Relaxed structures from a DFT study of an adlayer of (CH3)3CN on Mo(110)

They can include metastable forms and reference structures, such as a clean host or a free molecule. Learned potentials proposed many of the starting structures, and made any amorphous part.

A slab (C16H36Mo100N4), relaxed in rev-vdW-DF2 with the first 50 atoms held:
156
Lattice="13.6343 0 0 -4.5448 12.8545 0 0 0 25" pbc="T T F"
Mo 0 0 6
Mo 2.727 0 6
Mo 5.454 0 6
Mo 8.181 0 6
Mo 10.907 0 6
Mo -0.909 2.571 6
Mo 1.818 2.571 6
Mo 4.545 2.571 6
Mo 7.272 2.571 6
Mo 9.998 2.571 6
Mo -1.818 5.142 6
Mo 0.909 5.142 6
Mo 3.636 5.142 6
Mo 6.363 5.142 6
Mo 9.089 5.142 6
Mo -2.727 7.713 6
Mo 0 7.713 6
Mo 2.727 7.713 6
Mo 5.454 7.713 6
Mo 8.181 7.713 6
Mo -3.636 10.284 6
Mo -0.909 10.284 6
Mo 1.818 10.284 6
Mo 4.545 10.284 6
Mo 7.272 10.284 6
Mo 0.909 1.286 8.226
Mo 3.636 1.286 8.226
Mo 6.363 1.286 8.226
Mo 9.089 1.286 8.226
Mo 11.816 1.286 8.226
Mo 0 3.856 8.226
Mo 2.727 3.856 8.226
Mo 5.454 3.856 8.226
Mo 8.181 3.856 8.226
Mo 10.907 3.856 8.226
Mo -0.909 6.427 8.226
Mo 1.818 6.427 8.226
Mo 4.545 6.427 8.226
Mo 7.272 6.427 8.226
Mo 9.999 6.427 8.226
Mo -1.818 8.998 8.226
Mo 0.909 8.998 8.226
Mo 3.636 8.998 8.226
Mo 6.363 8.998 8.226
Mo 9.089 8.998 8.226
Mo -2.727 11.569 8.226
Mo 0 11.569 8.226
Mo 2.727 11.569 8.226
Mo 5.454 11.569 8.226
Mo 8.181 11.569 8.226
Mo 13.622 0.011 10.404
Mo -1.805 5.131 10.404
Mo 6.357 5.145 10.447
Mo 3.63 5.159 10.429
Mo 5.437 7.704 10.423
Mo 1.834 10.293 10.423
Mo 3.641 12.837 10.429
Mo 0.914 12.851 10.447
Mo 2.718 0 10.464
Mo 10.907 -0.001 10.486
Mo -0.909 2.571 10.482
Mo 1.827 2.571 10.476
Mo 4.541 2.579 10.466
Mo 7.276 2.563 10.466
Mo 9.989 2.571 10.476
Mo 0.909 5.143 10.486
Mo 9.098 5.142 10.464
Mo -2.72 7.707 10.465
Mo -0.002 7.719 10.47
Mo 2.72 7.722 10.47
Mo 8.171 7.718 10.467
Mo -0.899 10.278 10.467
Mo 4.551 10.274 10.47
Mo 7.273 10.277 10.47
Mo 9.992 10.29 10.464
Mo 11.91 1.228 12.62
Mo 3.678 1.256 12.643
Mo 6.359 1.284 12.578
Mo -0.094 3.915 12.62
Mo 5.458 3.857 12.578
Mo 8.139 3.885 12.643
Mo 1.887 6.353 12.622
Mo 4.55 6.432 12.571
Mo 7.262 6.431 12.579
Mo 9.989 6.43 12.566
Mo 0.904 8.99 12.64
Mo 3.636 8.998 12.591
Mo 6.367 9.006 12.64
Mo -2.718 11.566 12.566
Mo 0.01 11.565 12.579
Mo 2.722 11.564 12.571
Mo 5.385 11.643 12.623
Mo 0.911 1.273 12.655
Mo 9.104 1.294 12.658
Mo 2.713 3.847 12.658
Mo 10.906 3.869 12.655
Mo -0.92 6.406 12.654
Mo -1.848 9.012 12.654
Mo 9.119 8.985 12.654
Mo 8.192 11.59 12.654
N 2.32 2.206 13.933
N 9.496 2.936 13.933
N -0.458 8.041 13.931
N 7.729 9.955 13.931
H 1.105 6.357 15.344
H 6.169 11.644 15.341
C 2.293 2.261 15.426
C 9.523 2.881 15.426
C -0.365 7.965 15.42
C 7.635 10.033 15.42
H 8.784 0.826 15.53
H 11.242 1.544 15.458
H 0.576 3.601 15.456
H 3.035 4.316 15.531
H 1.821 7.993 15.489
H 5.449 10.009 15.489
H 1.979 0.111 15.639
H 0.154 1.867 15.57
H 7.504 2.067 15.596
H 4.314 3.073 15.596
H 11.661 3.278 15.571
H 8.12 4.54 15.648
H 9.833 5.032 15.638
H -1.42 6.058 15.555
H 6.941 7.974 15.633
H 0.323 10.026 15.632
H 8.695 11.937 15.555
H 3.693 0.601 15.65
H -2.481 7.489 15.661
H 8.71 8.158 15.718
H -1.445 9.837 15.715
H 9.752 10.503 15.663
C 0.986 7.353 15.815
C 6.286 10.649 15.813
C 8.527 1.824 15.925
C 10.935 2.514 15.892
C 0.881 2.63 15.891
C 3.291 3.317 15.925
C 2.682 0.885 15.986
C 9.132 4.257 15.985
C -1.501 7.083 15.959
C 7.752 8.619 16.008
C -0.486 9.378 16.006
C 8.773 10.912 15.959
H 1.055 7.218 16.906
H 6.218 10.785 16.905
H 8.54 1.774 17.025
H 10.977 2.428 16.99
H 0.839 2.718 16.989
H 3.277 3.367 17.025
H 2.672 0.904 17.088
H 9.141 4.239 17.087
H -1.459 7.028 17.058
H 7.696 8.655 17.107
H -0.431 9.344 17.106
H 8.73 10.967 17.059

A slab (C16H36Mo100N4), relaxed in rev-vdW-DF2 with the first 50 atoms held:
156
Lattice="13.6343 0 0 -4.5448 12.8545 0 0 0 25" pbc="T T F"
Mo 0 0 6
Mo 2.727 0 6
Mo 5.454 0 6
Mo 8.181 0 6
Mo 10.907 0 6
Mo -0.909 2.571 6
Mo 1.818 2.571 6
Mo 4.545 2.571 6
Mo 7.272 2.571 6
Mo 9.998 2.571 6
Mo -1.818 5.142 6
Mo 0.909 5.142 6
Mo 3.636 5.142 6
Mo 6.363 5.142 6
Mo 9.089 5.142 6
Mo -2.727 7.713 6
Mo 0 7.713 6
Mo 2.727 7.713 6
Mo 5.454 7.713 6
Mo 8.181 7.713 6
Mo -3.636 10.284 6
Mo -0.909 10.284 6
Mo 1.818 10.284 6
Mo 4.545 10.284 6
Mo 7.272 10.284 6
Mo 0.909 1.286 8.226
Mo 3.636 1.286 8.226
Mo 6.363 1.286 8.226
Mo 9.089 1.286 8.226
Mo 11.816 1.286 8.226
Mo 0 3.856 8.226
Mo 2.727 3.856 8.226
Mo 5.454 3.856 8.226
Mo 8.181 3.856 8.226
Mo 10.907 3.856 8.226
Mo -0.909 6.427 8.226
Mo 1.818 6.427 8.226
Mo 4.545 6.427 8.226
Mo 7.272 6.427 8.226
Mo 9.999 6.427 8.226
Mo -1.818 8.998 8.226
Mo 0.909 8.998 8.226
Mo 3.636 8.998 8.226
Mo 6.363 8.998 8.226
Mo 9.089 8.998 8.226
Mo -2.727 11.569 8.226
Mo 0 11.569 8.226
Mo 2.727 11.569 8.226
Mo 5.454 11.569 8.226
Mo 8.181 11.569 8.226
Mo 10.904 0.017 10.425
Mo 12.71 2.562 10.421
Mo 9.104 5.15 10.423
Mo 2.714 7.724 10.409
Mo 8.185 7.71 10.448
Mo 10.911 7.694 10.427
Mo 0.923 12.846 10.404
Mo 8.181 0.002 10.483
Mo 13.631 0.001 10.45
Mo 1.808 2.575 10.466
Mo 4.55 2.565 10.464
Mo 7.269 2.578 10.47
Mo 9.993 2.58 10.469
Mo -1.812 5.132 10.468
Mo 0.911 5.136 10.47
Mo 3.627 5.148 10.464
Mo 6.372 5.137 10.467
Mo 0 7.712 10.487
Mo 5.446 7.713 10.466
Mo -3.631 10.276 10.467
Mo -0.917 10.283 10.475
Mo 1.819 10.284 10.485
Mo 4.552 10.281 10.476
Mo 7.267 10.293 10.466
Mo -1.809 12.852 10.465
Mo 9.162 1.215 12.61
Mo 0.9 1.283 12.581
Mo 3.626 1.286 12.566
Mo 11.822 1.288 12.573
Mo 0.001 3.857 12.634
Mo 8.173 3.852 12.642
Mo 10.907 3.855 12.587
Mo 4.553 6.425 12.567
Mo 7.279 6.425 12.583
Mo 9.993 6.422 12.571
Mo -0.981 6.5 12.621
Mo 1.003 8.938 12.631
Mo 6.397 8.963 12.647
Mo 9.086 8.998 12.575
Mo 2.635 11.629 12.619
Mo 8.184 11.573 12.579
Mo 6.356 1.268 12.657
Mo 2.754 3.841 12.652
Mo 5.418 3.872 12.652
Mo 1.824 6.444 12.66
Mo -1.805 9.003 12.653
Mo 3.632 8.991 12.662
Mo -2.762 11.593 12.651
Mo 0.003 11.584 12.652
Mo 5.45 11.559 12.652
N 6.805 2.914 13.931
N 1.355 4.798 13.929
N 5.05 9.942 13.934
N -1.389 10.633 13.932
H -0.35 6.332 15.346
H 8.552 1.446 15.353
C 6.891 2.853 15.421
C 1.246 4.847 15.418
H 0.262 9.065 15.386
C 5.005 9.989 15.428
C -1.33 10.555 15.424
H 3.26 11.3 15.441
H 6.069 0.835 15.546
H 9.055 3.154 15.517
H -0.931 4.643 15.481
H -2.257 8.576 15.524
H 0.841 10.751 15.54
H 0.724 2.735 15.609
H 7.321 4.982 15.636
H 2.135 6.825 15.566
H 4.752 7.832 15.627
H 3.222 8.752 15.564
H 6.985 9.094 15.642
H -3.413 9.931 15.626
H 6.991 10.877 15.618
H 4.824 12.159 15.554
H -0.817 12.663 15.643
H 4.846 2.131 15.652
H 2.472 3.066 15.697
H 5.587 4.578 15.697
H 3.314 5.491 15.673
H -2.566 12.332 15.704
C 8.302 2.413 15.83
C -0.15 5.346 15.812
C -2.411 9.59 15.933
C 0.052 10.047 15.853
C 4.276 11.259 15.879
C 5.866 1.841 15.952
C 1.478 3.442 15.991
C 6.592 4.241 16.002
C 2.302 5.812 15.968
C 4.255 8.76 15.952
C 6.439 9.993 15.976
C -1.576 11.953 16.008
H 8.373 2.279 16.921
H -0.23 5.47 16.904
H 0.104 9.922 16.946
H -2.381 9.527 17.032
H 4.179 11.285 16.976
H 5.909 1.787 17.052
H 1.42 3.462 17.091
H 6.634 4.214 17.103
H 2.252 5.861 17.068
H 4.212 8.771 17.053
H 6.426 10.004 17.077
H -1.533 11.924 17.108

A slab (C24H54Mo100N6), relaxed in rev-vdW-DF2 with the first 50 atoms held:
184
Lattice="13.6343 0 0 -4.5448 12.8545 0 0 0 25" pbc="T T F"
Mo 0 0 6
Mo 2.727 0 6
Mo 5.454 0 6
Mo 8.181 0 6
Mo 10.907 0 6
Mo -0.909 2.571 6
Mo 1.818 2.571 6
Mo 4.545 2.571 6
Mo 7.272 2.571 6
Mo 9.998 2.571 6
Mo -1.818 5.142 6
Mo 0.909 5.142 6
Mo 3.636 5.142 6
Mo 6.363 5.142 6
Mo 9.089 5.142 6
Mo -2.727 7.713 6
Mo 0 7.713 6
Mo 2.727 7.713 6
Mo 5.454 7.713 6
Mo 8.181 7.713 6
Mo -3.636 10.284 6
Mo -0.909 10.284 6
Mo 1.818 10.284 6
Mo 4.545 10.284 6
Mo 7.272 10.284 6
Mo 0.909 1.286 8.226
Mo 3.636 1.286 8.226
Mo 6.363 1.286 8.226
Mo 9.089 1.286 8.226
Mo 11.816 1.286 8.226
Mo 0 3.856 8.226
Mo 2.727 3.856 8.226
Mo 5.454 3.856 8.226
Mo 8.181 3.856 8.226
Mo 10.907 3.856 8.226
Mo -0.909 6.427 8.226
Mo 1.818 6.427 8.226
Mo 4.545 6.427 8.226
Mo 7.272 6.427 8.226
Mo 9.999 6.427 8.226
Mo -1.818 8.998 8.226
Mo 0.909 8.998 8.226
Mo 3.636 8.998 8.226
Mo 6.363 8.998 8.226
Mo 9.089 8.998 8.226
Mo -2.727 11.569 8.226
Mo 0 11.569 8.226
Mo 2.727 11.569 8.226
Mo 5.454 11.569 8.226
Mo 8.181 11.569 8.226
Mo -0.001 0.017 10.433
Mo 8.191 0.016 10.439
Mo 1.817 2.562 10.442
Mo 9.105 5.141 10.383
Mo 0.921 5.154 10.442
Mo -0.009 7.7 10.439
Mo 5.452 7.704 10.39
Mo -0.892 10.286 10.436
Mo 0.909 12.832 10.434
Mo 6.353 12.841 10.436
Mo -0.899 2.563 10.473
Mo 4.543 2.561 10.486
Mo 7.255 2.573 10.464
Mo 10.003 2.576 10.471
Mo -1.813 5.14 10.475
Mo 3.64 5.133 10.48
Mo 6.366 5.143 10.478
Mo -2.73 7.727 10.472
Mo 2.73 7.714 10.474
Mo 8.184 7.715 10.485
Mo 1.809 10.286 10.479
Mo 4.543 10.282 10.474
Mo 7.275 10.282 10.473
Mo 9.995 10.286 10.492
Mo -1.819 12.851 10.451
Mo 0.947 1.256 12.627
Mo 3.645 1.314 12.581
Mo 6.385 1.277 12.635
Mo 9.155 1.256 12.612
Mo 11.833 1.271 12.631
Mo 0.002 3.836 12.633
Mo 2.764 3.866 12.647
Mo 8.242 3.889 12.62
Mo 10.833 3.922 12.612
Mo -0.813 6.376 12.625
Mo 7.265 6.419 12.561
Mo 9.996 6.403 12.635
Mo 1.785 6.457 12.644
Mo 3.726 8.943 12.567
Mo -1.826 8.989 12.621
Mo 6.351 8.963 12.629
Mo 8.177 11.537 12.641
Mo -2.74 11.556 12.57
Mo -0.038 11.588 12.616
Mo 5.365 11.63 12.623
Mo 5.532 3.825 12.716
Mo 4.555 6.426 12.652
Mo 0.897 9.005 12.667
Mo 2.701 11.586 12.666
Mo 9.071 8.979 12.789
N -0.443 2.216 13.926
N 3.149 5.496 13.942
N 1.345 10.617 13.946
N 7.023 2.807 13.953
N 10.513 7.948 13.951
N 7.594 10.007 13.989
H 5.136 10.917 14.715
H 6.391 12.231 14.839
H -0.77 7.123 14.932
H 8.683 1.048 15.072
H 9.511 2.639 15.225
H -1.988 5.822 15.201
H 5.471 8.778 15.244
H 4.893 4.136 15.347
C 6.002 11.314 15.304
C -0.499 2.243 15.42
C 7.344 2.74 15.419
H 8.293 4.678 15.408
C 3.263 5.517 15.43
H 5.152 6.582 15.448
C 10.841 7.802 15.398
H -1.487 9.501 15.373
C 7.069 10.219 15.381
C 1.331 10.674 15.443
H 2.992 12.099 15.433
H 0.337 12.613 15.443
H 1.603 2.754 15.534
H 11.504 3.66 15.519
H -0.526 4.415 15.458
C -1.647 6.806 15.543
H 3.72 7.637 15.492
H -0.779 11.249 15.545
H 12.627 0.167 15.583
H 11.212 1.258 15.582
C 8.686 2.022 15.61
H 3.343 3.343 15.645
H 0.261 8.776 15.598
H 1.278 1.021 15.695
H 1.371 6.555 15.684
H 1.262 4.788 15.805
H 9.427 6.219 15.806
H 2.015 8.655 15.807
H -3.147 9.918 15.768
H 3.449 10.417 15.793
C 12.244 1.127 15.939
H 5.263 2.178 15.851
C -1.087 3.572 15.877
C 3.938 4.232 15.886
H 6.603 4.758 15.933
C 4.137 6.689 15.864
H 6.974 8.07 15.854
C 6.346 8.969 15.885
C -2.37 9.166 15.932
H 8.906 11.285 15.911
C 0.2 11.615 15.882
H 6.437 0.868 16.001
C 0.912 2.026 15.97
C 7.516 4.155 15.989
H 8.754 7.849 15.976
C 1.135 9.274 16.028
C 2.679 11.183 15.959
C 1.878 5.654 16.058
C 6.279 1.937 16.176
C 9.642 7.238 16.155
H 5.586 11.583 16.288
C 8.171 10.611 16.374
H -1.296 6.719 16.585
H 8.875 1.803 16.675
H 8.701 9.727 16.743
H 5.994 9.119 16.92
H 12.233 1.116 17.042
H -1.092 3.655 16.977
H 7.839 4.104 17.042
H 4.149 4.241 16.969
H 4.211 6.742 16.963
H -2.115 9.125 17.004
H 2.631 11.394 17.041
H 0.176 11.712 16.98
H 0.928 2.12 17.068
H 1.008 9.322 17.123
H 1.956 5.722 17.156
H 9.842 7.204 17.239
H 7.732 11.122 17.245
H 6.359 2.117 17.261

A slab (C24H54Mo100N6), relaxed in rev-vdW-DF2 with the first 50 atoms held:
184
Lattice="13.6343 0 0 -4.5448 12.8545 0 0 0 25" pbc="T T F"
Mo 0 0 6
Mo 2.727 0 6
Mo 5.454 0 6
Mo 8.181 0 6
Mo 10.907 0 6
Mo -0.909 2.571 6
Mo 1.818 2.571 6
Mo 4.545 2.571 6
Mo 7.272 2.571 6
Mo 9.998 2.571 6
Mo -1.818 5.142 6
Mo 0.909 5.142 6
Mo 3.636 5.142 6
Mo 6.363 5.142 6
Mo 9.089 5.142 6
Mo -2.727 7.713 6
Mo 0 7.713 6
Mo 2.727 7.713 6
Mo 5.454 7.713 6
Mo 8.181 7.713 6
Mo -3.636 10.284 6
Mo -0.909 10.284 6
Mo 1.818 10.284 6
Mo 4.545 10.284 6
Mo 7.272 10.284 6
Mo 0.909 1.286 8.226
Mo 3.636 1.286 8.226
Mo 6.363 1.286 8.226
Mo 9.089 1.286 8.226
Mo 11.816 1.286 8.226
Mo 0 3.856 8.226
Mo 2.727 3.856 8.226
Mo 5.454 3.856 8.226
Mo 8.181 3.856 8.226
Mo 10.907 3.856 8.226
Mo -0.909 6.427 8.226
Mo 1.818 6.427 8.226
Mo 4.545 6.427 8.226
Mo 7.272 6.427 8.226
Mo 9.999 6.427 8.226
Mo -1.818 8.998 8.226
Mo 0.909 8.998 8.226
Mo 3.636 8.998 8.226
Mo 6.363 8.998 8.226
Mo 9.089 8.998 8.226
Mo -2.727 11.569 8.226
Mo 0 11.569 8.226
Mo 2.727 11.569 8.226
Mo 5.454 11.569 8.226
Mo 8.181 11.569 8.226
Mo 10.919 0.016 10.438
Mo 1.813 2.586 10.383
Mo 9.989 2.558 10.435
Mo 9.106 5.147 10.433
Mo 0.008 7.729 10.443
Mo 2.718 7.7 10.44
Mo 5.449 7.729 10.436
Mo 10.899 7.709 10.442
Mo 7.25 10.276 10.434
Mo 0.901 12.85 10.391
Mo 2.727 0.004 10.478
Mo -0.906 2.578 10.47
Mo 4.546 2.576 10.485
Mo 7.27 2.574 10.473
Mo 0.906 5.146 10.475
Mo 3.65 5.144 10.472
Mo 6.366 5.139 10.492
Mo 11.805 5.149 10.473
Mo 8.177 7.711 10.45
Mo -0.919 10.285 10.481
Mo 1.818 10.287 10.474
Mo 4.549 10.276 10.478
Mo 9.989 10.279 10.487
Mo -4.537 12.841 10.464
Mo 3.635 12.853 10.474
Mo 9.178 1.223 12.621
Mo 3.631 1.277 12.561
Mo 6.336 1.264 12.631
Mo 11.77 1.338 12.612
Mo 0.921 1.357 12.619
Mo 0.088 3.81 12.612
Mo 2.706 3.847 12.635
Mo 8.152 3.843 12.641
Mo 10.889 3.869 12.631
Mo -0.928 6.424 12.631
Mo 4.538 6.417 12.623
Mo 7.263 6.411 12.57
Mo 1.738 6.501 12.623
Mo 9.957 6.455 12.624
Mo -1.822 9.038 12.648
Mo 0.946 8.978 12.646
Mo 6.392 8.97 12.616
Mo 9.113 9.018 12.582
Mo 2.646 11.636 12.568
Mo 8.164 11.586 12.633
Mo 3.645 8.988 12.666
Mo -2.785 11.635 12.718
Mo -0.004 11.579 12.652
Mo 5.477 11.551 12.665
Mo 5.444 3.832 12.789
N 11.323 5.467 13.924
N -0.416 9.944 13.943
N 5.014 9.951 13.944
N 6.908 2.782 13.99
N 3.991 4.847 13.952
N -4.248 12.705 13.951
H 8.607 0.783 14.713
H 9.415 2.412 14.839
H 2.408 6.761 14.948
H 11.706 0.817 15.057
H -0.714 2.138 15.206
H 1.611 5.171 15.234
H 6.484 0.368 15.254
C 8.685 1.734 15.302
H -2.272 11.157 15.343
C 0.117 0.135 15.415
H 1.612 1.691 15.409
C 7.292 2.363 15.382
C 3.751 5.098 15.402
C 11.371 5.442 15.419
H -0.205 6.141 15.425
H 4.896 6.91 15.38
C 5.062 9.955 15.441
C -0.432 10.071 15.431
H 5.854 11.995 15.445
H -0.049 12.206 15.427
H -0.385 4.379 15.527
H -2.495 7.595 15.495
H 6.312 8.16 15.547
H 7.223 9.668 15.457
H 1.419 11.201 15.478
C 12.619 1.154 15.596
H 11.091 3.303 15.612
H 9.587 4.268 15.607
C 2.423 5.831 15.563
H 3.626 8.313 15.573
H 9.622 6.705 15.689
H 1.162 8.614 15.68
H -2.511 9.434 15.66
H 2.756 3.222 15.808
H 5.862 5.491 15.757
H -0.473 7.948 15.849
H 2.93 9.925 15.798
H 4.11 11.865 15.78
H 2.266 0.13 15.935
C 6.367 1.257 15.893
H 5.307 1.538 15.867
H 7.673 4.453 15.904
C -0.811 5.341 15.868
C 4.89 5.962 15.932
C 6.326 9.203 15.887
C -1.866 10.292 15.889
H 9.391 10.846 15.863
C 0.388 11.287 15.852
C 1.386 0.782 15.989
H 4.519 3.152 15.954
C 10.622 4.235 15.957
C 10.694 6.706 15.953
C 3.805 9.299 16.015
C 5.087 11.394 15.96
H 7.755 11.497 15.987
C 0.154 8.814 16.071
C 3.642 3.773 16.151
C 8.809 11.719 16.175
H 9.079 1.431 16.286
C 7.29 3.535 16.372
H 2.236 6.133 16.607
H 12.344 1.265 16.659
H 6.28 3.736 16.743
H 6.635 0.98 16.927
H 0.415 11.386 16.95
H 1.226 1.067 17.042
H -0.721 5.388 16.966
H 4.772 6.18 17.007
H 10.789 6.774 17.049
H 6.416 9.21 16.987
H -1.923 10.504 16.97
H 5.287 11.418 17.044
H 10.62 4.237 17.061
H 3.888 9.183 17.109
H 7.921 3.297 17.242
H 3.555 3.94 17.237
H 0.216 8.932 17.166
H 8.936 11.863 17.261

A slab (C24H54Mo100N6), relaxed in rev-vdW-DF2 with the first 50 atoms held:
184
Lattice="13.6343 0 0 -4.5448 12.8545 0 0 0 25" pbc="T T F"
Mo 0 0 6
Mo 2.727 0 6
Mo 5.454 0 6
Mo 8.181 0 6
Mo 10.907 0 6
Mo -0.909 2.571 6
Mo 1.818 2.571 6
Mo 4.545 2.571 6
Mo 7.272 2.571 6
Mo 9.998 2.571 6
Mo -1.818 5.142 6
Mo 0.909 5.142 6
Mo 3.636 5.142 6
Mo 6.363 5.142 6
Mo 9.089 5.142 6
Mo -2.727 7.713 6
Mo 0 7.713 6
Mo 2.727 7.713 6
Mo 5.454 7.713 6
Mo 8.181 7.713 6
Mo -3.636 10.284 6
Mo -0.909 10.284 6
Mo 1.818 10.284 6
Mo 4.545 10.284 6
Mo 7.272 10.284 6
Mo 0.909 1.286 8.226
Mo 3.636 1.286 8.226
Mo 6.363 1.286 8.226
Mo 9.089 1.286 8.226
Mo 11.816 1.286 8.226
Mo 0 3.856 8.226
Mo 2.727 3.856 8.226
Mo 5.454 3.856 8.226
Mo 8.181 3.856 8.226
Mo 10.907 3.856 8.226
Mo -0.909 6.427 8.226
Mo 1.818 6.427 8.226
Mo 4.545 6.427 8.226
Mo 7.272 6.427 8.226
Mo 9.999 6.427 8.226
Mo -1.818 8.998 8.226
Mo 0.909 8.998 8.226
Mo 3.636 8.998 8.226
Mo 6.363 8.998 8.226
Mo 9.089 8.998 8.226
Mo -2.727 11.569 8.226
Mo 0 11.569 8.226
Mo 2.727 11.569 8.226
Mo 5.454 11.569 8.226
Mo 8.181 11.569 8.226
Mo 2.736 0.015 10.448
Mo 9.997 2.587 10.437
Mo 3.622 5.147 10.401
Mo 11.791 5.138 10.435
Mo 1.819 10.281 10.393
Mo 7.286 10.301 10.432
Mo -4.543 12.847 10.444
Mo 8.174 0.009 10.466
Mo 10.894 0.017 10.454
Mo -0.902 2.556 10.455
Mo 1.827 2.563 10.471
Mo 4.544 2.578 10.463
Mo 7.262 2.555 10.45
Mo 0.908 5.143 10.471
Mo 6.354 5.134 10.478
Mo 9.081 5.144 10.478
Mo -0.01 7.71 10.466
Mo 2.725 7.717 10.477
Mo 5.468 7.704 10.471
Mo 8.176 7.699 10.466
Mo 10.899 7.723 10.451
Mo -3.633 10.286 10.476
Mo -0.902 10.297 10.475
Mo 4.549 10.286 10.474
Mo 0.915 12.845 10.46
Mo 3.677 1.246 12.634
Mo 9.073 1.262 12.642
Mo 11.806 1.296 12.579
Mo 10.938 3.827 12.62
Mo -0.074 3.902 12.574
Mo 2.733 3.88 12.642
Mo 5.478 3.858 12.568
Mo 8.183 3.872 12.636
Mo -0.906 6.423 12.625
Mo 4.509 6.4 12.631
Mo -1.821 8.96 12.596
Mo 6.349 9.012 12.635
Mo 3.548 9.073 12.613
Mo -0.034 11.541 12.584
Mo 2.683 11.541 12.629
Mo 5.516 11.505 12.596
Mo 8.139 11.612 12.606
Mo 0.93 1.314 12.657
Mo 6.34 1.312 12.651
Mo 1.854 6.388 12.658
Mo 9.975 6.434 12.676
Mo 7.231 6.475 12.693
Mo 0.921 8.994 12.651
Mo 9.09 9.005 12.662
Mo -2.749 11.569 12.657
N 7.714 0.289 13.933
N 2.349 2.244 13.933
N 9.606 4.782 13.938
N 0.474 7.39 13.947
N 9.464 10.669 13.942
N 5.8 7.472 13.952
H 3.533 8.6 14.831
H -1.818 8.062 15.047
H 4.995 11.615 15.12
H 3.869 6.08 15.197
H 4.923 9.7 15.195
H 2.48 10.819 15.16
H 7.555 3.678 15.264
H -0.857 5.5 15.273
C 7.779 0.005 15.402
C 2.411 2.347 15.424
H 4.033 3.773 15.446
H 2.421 4.524 15.379
C 9.485 4.708 15.424
H 7.46 5.434 15.41
C 0.209 7.409 15.416
C 5.393 7.605 15.39
H 8.782 8.684 15.436
H -0.67 9.388 15.429
C 9.37 10.755 15.434
H 7.192 10.9 15.438
H 8.017 12.473 15.383
H 3.26 0.31 15.493
H 10.043 2.598 15.454
C 4.418 8.774 15.49
H -3.103 12.552 15.505
H 9.914 0.431 15.603
H 9.416 6.851 15.635
H 1.224 12.02 15.555
H 0.468 1.341 15.682
H 0.391 3.105 15.653
H 11.393 3.707 15.741
C -0.957 8.354 15.681
H -2.137 11.075 15.718
H 4.414 1.613 15.77
H 6.45 1.671 15.835
C 3.001 3.698 15.819
C 8.003 4.547 15.769
H 5.424 5.469 15.804
C 8.061 11.458 15.818
C 2.265 11.723 15.758
C 4.667 12.454 15.764
H 0.805 5.373 15.86
C -0.1 5.99 15.907
H 11.034 6.165 15.86
C 4.725 6.314 15.852
H 1.661 8.947 15.89
C 3.384 1.286 15.972
C 0.993 2.25 16.004
C 10.324 3.538 15.95
H 2.279 7.274 16.044
H 10.431 8.966 16.012
C 9.413 9.356 16.029
C -3.093 11.561 15.967
C 9.972 6.007 16.058
H 6.93 8.94 16.114
C 7.387 1.238 16.216
H 8.168 2 16.166
H 7.373 7.22 16.247
C 1.412 7.924 16.2
C 6.55 7.937 16.326
H 4.016 8.896 16.509
H -1.277 8.322 16.736
H 2.358 11.458 16.825
H 4.742 12.121 16.813
H 3.014 3.818 16.916
H 7.844 4.449 16.856
H -0.458 6.002 16.95
H 4.359 6.407 16.887
H 7.977 11.545 16.914
H 10.195 3.426 17.04
H 3.266 1.171 17.062
H 1.018 2.271 17.106
H 9.058 9.349 17.073
H -3.154 11.683 17.062
H 9.817 5.992 17.151
H 7.241 0.964 17.274
H 1.178 7.936 17.278
H 6.189 7.925 17.368
